Relaxed structures from a DFT study of Mo on Al's site paired with one Al vacancy in Al5Mo (R-3c)

They can include metastable forms and reference structures, such as a clean host or a free molecule. Learned potentials proposed many of the starting structures, and made any amorphous part.

A periodic cell (Al158Mo33), relaxed in r2SCAN:
191
Lattice="9.8071 5.6621 8.7374 -9.8071 5.6621 8.7374 0 -11.3243 8.7374" pbc="T T T"
Al 0.847 -1.368 2.188
Al -1.61 -0.034 2.187
Al 0.776 1.417 2.186
Al -0.001 -2.829 4.303
Al -2.466 1.436 4.313
Al 2.456 1.41 4.295
Mo 0 -5.659 4.369
Mo 2.44 -1.418 4.373
Al -0.005 0.005 4.433
Al -0.848 -1.449 6.543
Al -3.221 0.006 6.532
Al 1.691 -0.003 6.536
Al -0.854 1.475 6.54
Al 4.061 1.453 6.539
Al -0.844 -7.032 6.555
Al -0.77 -4.245 6.553
Al 1.608 -2.787 6.553
Al -5.721 1.472 6.554
Al 1.591 2.791 6.554
Al -3.28 2.857 6.614
Al 4.129 4.236 6.552
Al -0.846 4.214 6.66
Al 0.013 0.005 8.639
Al 0.003 -8.495 8.677
Mo 2.446 -7.074 8.738
Al -2.458 -4.246 8.674
Al 2.45 -4.249 8.675
Mo -0.006 -2.836 8.736
Mo 4.901 -2.834 8.743
Al -4.889 0.019 8.678
Al 4.9 0 8.672
Mo -7.348 1.422 8.737
Mo -2.433 1.36 8.688
Mo 2.48 1.401 8.714
Mo 7.359 1.427 8.742
Al -7.353 4.246 8.677
Al 2.443 4.238 8.677
Al 7.353 4.252 8.673
Mo 4.896 5.663 8.737
Al -0.004 -5.661 8.803
Al -2.467 -1.42 8.775
Al 2.459 -1.418 8.793
Al -0.007 2.837 8.777
Al 4.904 2.833 8.796
Al -4.87 2.86 8.78
Al -3.873 4.161 10.821
Al -1.611 -8.447 10.925
Al -4.063 -7.119 10.926
Al 0.843 -7.123 10.925
Al -1.687 -5.663 10.931
Al 3.218 -5.672 10.925
Al -4.065 -4.198 10.926
Al 0.832 -4.208 10.933
Al -6.513 -2.869 10.925
Al -1.615 -2.882 10.921
Al 3.288 -2.876 10.921
Al -4.136 -1.398 10.915
Al 0.773 -1.415 10.914
Al 5.662 -1.415 10.925
Al -1.615 -0.032 10.889
Al -6.497 0.065 10.925
Al 3.283 0.05 10.913
Al 8.205 0.052 10.924
Al -8.946 1.383 10.925
Al -4.004 1.397 10.924
Al 0.839 1.379 10.863
Al 5.741 1.377 10.921
Mo -1.495 2.585 10.87
Al -6.539 2.846 10.914
Al 3.217 2.836 10.918
Al 8.121 2.838 10.918
Al 0.829 4.251 10.94
Al 5.739 4.294 10.919
Al -1.577 5.425 10.901
Al -6.488 5.594 10.935
Al 3.271 5.621 10.924
Al -4.118 7.005 10.921
Al 0.749 7.048 10.945
Al 4.906 -5.671 13.04
Al -7.348 -1.407 13.043
Al 2.435 -1.407 13.042
Al 7.353 -1.414 13.043
Al 4.898 2.838 13.04
Al -4.895 2.869 13.025
Al -0.027 2.9 13.038
Al -2.431 7.048 13.015
Al 2.459 7.089 13.046
Mo -0.002 -8.492 13.102
Al -4.879 -5.658 13.06
Al -0.016 -5.685 13.064
Mo -7.356 -4.241 13.105
Mo -2.452 -4.237 13.11
Mo 2.45 -4.246 13.105
Mo 7.353 -4.243 13.104
Al -2.465 -1.405 13.051
Mo -4.905 0.008 13.115
Mo -0.028 0.049 13.068
Mo 4.889 0.002 13.1
Al -2.465 1.483 13.105
Mo 7.352 4.241 13.094
Mo 2.479 4.266 13.123
Mo -4.9 8.489 13.1
Al -2.45 -7.071 13.211
Al 2.452 -7.091 13.167
Al -4.895 -2.818 13.177
Al -0.008 -2.833 13.174
Al 4.897 -2.833 13.171
Al -7.344 1.43 13.168
Al 2.424 1.446 13.154
Al 7.351 1.417 13.165
Mo -2.486 4.312 13.216
Al -4.886 5.638 13.154
Al 0.003 5.675 13.18
Al 4.901 5.672 13.166
Al -5.656 -7.066 15.293
Al -8.186 -5.619 15.293
Al 1.602 -5.637 15.281
Al 6.508 -5.619 15.285
Al -5.73 -4.285 15.284
Al -0.855 -4.326 15.307
Al 4.053 -4.295 15.29
Al 8.963 -4.29 15.289
Al -3.207 -2.868 15.312
Al -8.113 -2.83 15.293
Al 1.672 -2.836 15.291
Al 6.584 -2.831 15.291
Al -5.733 -1.373 15.299
Al -0.839 -1.369 15.287
Al 4.045 -1.367 15.285
Al -8.193 -0.042 15.287
Al -3.28 -0.037 15.28
Al 1.589 -0.032 15.28
Al 6.503 -0.042 15.287
Al -5.669 1.418 15.291
Al -0.79 1.446 15.281
Al 4.122 1.425 15.28
Al -3.298 2.87 15.3
Al 1.599 2.89 15.285
Al 6.506 2.871 15.282
Al -5.734 4.213 15.286
Al -0.844 4.223 15.307
Al 4.064 4.21 15.294
Al -3.233 5.687 15.309
Al 1.697 5.68 15.298
Al -0.845 7.119 15.289
Al -3.29 8.456 15.283
Al 1.616 8.46 15.292
Al -3.251 -5.683 15.397
Al -4.891 -2.854 17.416
Al -0.008 -2.846 17.416
Al 4.892 -2.828 17.41
Al -2.451 1.409 17.406
Al 2.447 1.423 17.41
Al 0.008 5.674 17.413
Mo 9.802 -5.658 17.474
Mo -4.994 -5.632 17.478
Mo 0.074 -5.636 17.479
Al -7.349 -4.257 17.542
Al 2.435 -4.248 17.543
Al 7.351 -4.243 17.538
Mo -2.449 -1.432 17.476
Mo 2.449 -1.407 17.473
Mo 7.35 -1.411 17.476
Al -4.901 -0.012 17.542
Al -0.005 -0.002 17.529
Al 4.897 0.004 17.537
Mo 0.003 2.839 17.481
Mo 4.899 2.83 17.474
Al 2.462 4.258 17.545
Al 0.006 8.501 17.542
Al -2.443 -4.385 17.578
Al -2.455 4.251 17.555
Al -1.613 -2.824 19.65
Al 5.663 -4.242 19.657
Al -6.501 -2.81 19.652
Al 3.287 -2.788 19.659
Al -4.056 -1.488 19.655
Al 0.837 -1.466 19.656
Al -1.685 -0.018 19.659
Al 3.225 0.001 19.666
Al -4.059 1.452 19.659
Al 0.843 1.455 19.656
Al -1.607 2.781 19.661
Al 0.773 4.252 19.661
Mo 4.9 -2.824 21.836
Al 0.001 0.001 21.779
Mo -0.001 -2.816 21.85
Al -2.45 -1.428 21.901
Al 2.456 -1.409 21.912
Al 0.005 2.834 21.908
Al -0.765 -1.41 24.028

A periodic cell (Al158Mo33), relaxed in r2SCAN:
191
Lattice="9.8071 5.6621 8.7374 -9.8071 5.6621 8.7374 0 -11.3243 8.7374" pbc="T T T"
Al 0.775 1.413 2.182
Al 0.004 -2.834 4.297
Al -2.453 1.415 4.292
Al 2.455 1.414 4.306
Mo -2.44 -1.424 4.359
Mo 2.447 -1.417 4.368
Al 0.003 -0.005 4.429
Mo 0.003 2.828 4.368
Al -0.766 -4.249 6.545
Al -3.23 -0.021 6.525
Al -0.843 1.447 6.544
Al -3.286 -2.794 6.554
Al 1.614 -2.788 6.552
Al -0.843 -1.447 6.555
Al 1.691 -0.005 6.55
Al 4.052 1.467 6.559
Al -3.295 2.795 6.552
Al 1.587 2.783 6.576
Al 6.504 2.804 6.566
Al -0.789 4.216 6.591
Al 4.116 4.245 6.567
Mo -2.479 1.341 8.632
Al 0.006 -8.494 8.67
Al -2.449 -4.242 8.672
Al 2.449 -4.249 8.676
Mo -4.897 -2.83 8.736
Mo 0.005 -2.847 8.726
Al -4.885 0.022 8.672
Al 0.016 0.007 8.669
Al 4.887 0.003 8.688
Mo 2.462 1.405 8.736
Mo 7.353 1.431 8.746
Al -7.35 4.239 8.668
Al 2.404 4.226 8.701
Al 7.353 4.252 8.677
Mo -4.897 5.648 8.736
Al 0.002 -5.663 8.797
Mo 4.896 -2.84 8.751
Al -2.436 -1.405 8.803
Al 2.456 -1.42 8.804
Al -4.912 2.809 8.784
Al 4.89 2.838 8.811
Al -2.437 4.138 8.8
Mo -0.001 5.652 8.755
Al -0.051 2.767 8.861
Al -1.607 -8.445 10.918
Al -4.057 -7.111 10.914
Al 0.843 -7.119 10.922
Al -1.683 -5.651 10.918
Al 3.218 -5.665 10.922
Al -4.056 -4.183 10.918
Al 0.832 -4.194 10.928
Al -6.502 -2.863 10.912
Al -1.612 -2.852 10.913
Al 3.283 -2.874 10.926
Al -4.106 -1.357 10.905
Al 0.75 -1.38 10.901
Al 5.652 -1.409 10.927
Al -6.471 0.07 10.91
Al 3.256 0.068 10.933
Al 8.2 0.05 10.918
Al -1.578 0.177 10.89
Al -8.952 1.373 10.915
Al 5.737 1.379 10.923
Al -3.918 1.496 10.919
Al -6.546 2.83 10.916
Al 3.207 2.839 10.936
Al 8.12 2.833 10.918
Al -8.954 4.284 10.915
Al -3.999 4.259 10.922
Al 5.733 4.291 10.923
Al -6.5 5.607 10.92
Al 3.28 5.625 10.912
Al 8.202 5.616 10.914
Al 0.774 7.035 10.943
Al -4.125 7.059 10.932
Al 0.81 1.463 10.997
Al 0.811 4.223 11.045
Al -1.592 5.642 10.962
Mo -1.551 2.984 11.166
Al -4.893 -5.656 13.038
Al 4.898 -5.664 13.044
Al -7.343 -1.405 13.03
Al -2.445 -1.383 13.018
Al 2.43 -1.406 13.036
Al 7.35 -1.413 13.038
Al 4.906 2.836 13.042
Al 2.461 7.079 13.041
Mo -4.898 -8.481 13.094
Mo 4.898 -8.487 13.11
Al -0.005 -5.667 13.052
Mo 2.449 -4.25 13.108
Mo -2.451 -4.242 13.101
Mo -4.89 0.022 13.103
Mo -0.018 -0.048 13.102
Mo 4.886 0.006 13.102
Al -4.913 2.838 13.061
Mo 2.564 4.309 13.115
Al -2.459 7.085 13.062
Mo -0.002 8.485 13.106
Al -2.443 -7.075 13.179
Al 2.446 -7.086 13.175
Al -4.887 -2.813 13.16
Al -0.009 -2.817 13.16
Al 4.893 -2.829 13.172
Al -7.348 1.42 13.164
Al -2.416 1.45 13.166
Al 7.351 1.415 13.164
Al 2.373 1.479 13.171
Mo -2.503 4.299 13.194
Al 0.013 5.53 13.193
Al -4.905 5.66 13.169
Al 4.904 5.669 13.162
Al -0.758 1.464 15.226
Al 1.575 2.907 15.221
Al -5.667 -7.08 15.284
Al -8.192 -5.619 15.284
Al -3.267 -5.65 15.315
Al 1.597 -5.627 15.3
Al 6.505 -5.617 15.288
Al -5.727 -4.295 15.279
Al -0.836 -4.3 15.29
Al 4.047 -4.289 15.293
Al -8.107 -2.83 15.282
Al -3.207 -2.841 15.288
Al 1.674 -2.822 15.284
Al 6.587 -2.828 15.285
Al -5.734 -1.371 15.288
Al -0.844 -1.374 15.296
Al 4.046 -1.358 15.284
Al 8.962 -1.371 15.284
Al -8.192 -0.045 15.284
Al -3.278 -0.044 15.283
Al 1.593 -0.026 15.274
Al 6.501 -0.04 15.286
Al -5.672 1.412 15.3
Al 4.119 1.439 15.272
Al -3.301 2.876 15.319
Al -5.735 4.209 15.297
Al -0.853 4.194 15.29
Al 4.079 4.215 15.299
Al -3.244 5.689 15.323
Al 1.698 5.669 15.283
Al -0.847 7.096 15.276
Al 4.072 7.107 15.281
Al 1.609 8.444 15.285
Al -0.766 9.902 15.288
Al -4.894 -2.846 17.411
Al 0.001 -2.847 17.417
Al 4.899 -2.822 17.404
Al -2.435 1.408 17.395
Al 2.444 1.443 17.38
Al -0.003 5.662 17.395
Mo -9.801 -5.661 17.469
Mo 4.895 -5.657 17.473
Al -7.346 -4.254 17.534
Al -2.449 -4.284 17.541
Al 2.437 -4.243 17.541
Al 7.355 -4.244 17.532
Mo -7.353 -1.42 17.472
Mo -2.452 -1.434 17.48
Mo 2.449 -1.409 17.467
Mo 7.357 -1.415 17.469
Al -4.899 -0.008 17.54
Al -0.003 0.004 17.525
Al 4.899 0.014 17.53
Mo -0.003 2.834 17.46
Al -2.461 4.256 17.548
Al 2.462 4.255 17.531
Mo 2.444 7.08 17.467
Al -0.001 8.49 17.534
Al 5.668 -4.24 19.649
Al 0.84 -1.472 19.65
Al 3.22 0.009 19.648
Al 0.847 1.458 19.644
Al 0.779 4.253 19.645
Al -6.512 -2.792 19.659
Al -1.605 -2.795 19.661
Al 3.294 -2.785 19.653
Al -4.06 -1.47 19.661
Al -1.685 -0.005 19.654
Al -4.059 1.459 19.658
Al -1.611 2.789 19.652
Al 0.003 -0.005 21.773
Mo -2.452 1.417 21.839
Mo 2.452 1.419 21.833
Mo 0.004 5.659 21.835
Al -2.452 -1.418 21.906
Al 2.456 -1.416 21.901
Al 0.006 2.832 21.901
Al -0.842 1.368 24.022
